Relaxed crystal structures

TlScO3 (R3c), relaxed in r2SCAN:
{"group": "R3c", "cell": {"a": 5.539, "c": 14.524}, "sites": [["Tl", "6a", 0, 0, 0.361], ["Sc", "6a", 0, 0, 0.1393], ["O", "18b", 0.278, -0.0362, 0.2362]]}

ScInO3 (R3c), relaxed in r2SCANh:
{"group": "R3c", "cell": {"a": 5.397, "c": 14.428}, "sites": [["In", "6a", 0, 0, 0.361], ["Sc", "6a", 0, 0, 0.1484], ["O", "18b", 0.2919, -0.0138, 0.2514]]}

ScGaO3 (R-3), relaxed in r2SCANh:
{"group": "R-3", "cell": {"a": 5.144, "c": 13.823}, "sites": [["Sc", "6c", 0, 0, 0.3589], ["Ga", "6c", 0, 0, 0.1482], ["O", "18f", 0.3098, 0.016, 0.247]]}

ScInO3 (R-3), relaxed in r2SCAN:
{"group": "R-3", "cell": {"a": 5.418, "c": 14.404}, "sites": [["In", "6c", 0, 0, 0.3579], ["Sc", "6c", 0, 0, 0.1454], ["O", "18f", 0.3029, 0.0083, 0.2481]]}

CdSc2O4 (Fd-3m), relaxed in r2SCANh:
{"group": "Fd-3m", "origin": 2, "cell": {"a": 8.98}, "sites": [["Cd", "8a", 0.125, 0.125, 0.125], ["Sc", "16d", 0.5, 0.5, 0.5], ["O", "32e", 0.2655, 0.2655, 0.2655]]}

AgScO2 (R-3m), relaxed in r2SCANh:
{"group": "R-3m", "cell": {"a": 3.202, "c": 18.569}, "sites": [["Ag", "3a", 0, 0, 0], ["Sc", "3b", 0, 0, 0.5], ["O", "6c", 0, 0, 0.1117]]}

CuScO2 (R-3m), relaxed in r2SCANh:
{"group": "R-3m", "cell": {"a": 3.213, "c": 17.016}, "sites": [["Cu", "3a", 0, 0, 0], ["Sc", "3b", 0, 0, 0.5], ["O", "6c", 0, 0, 0.1071]]}
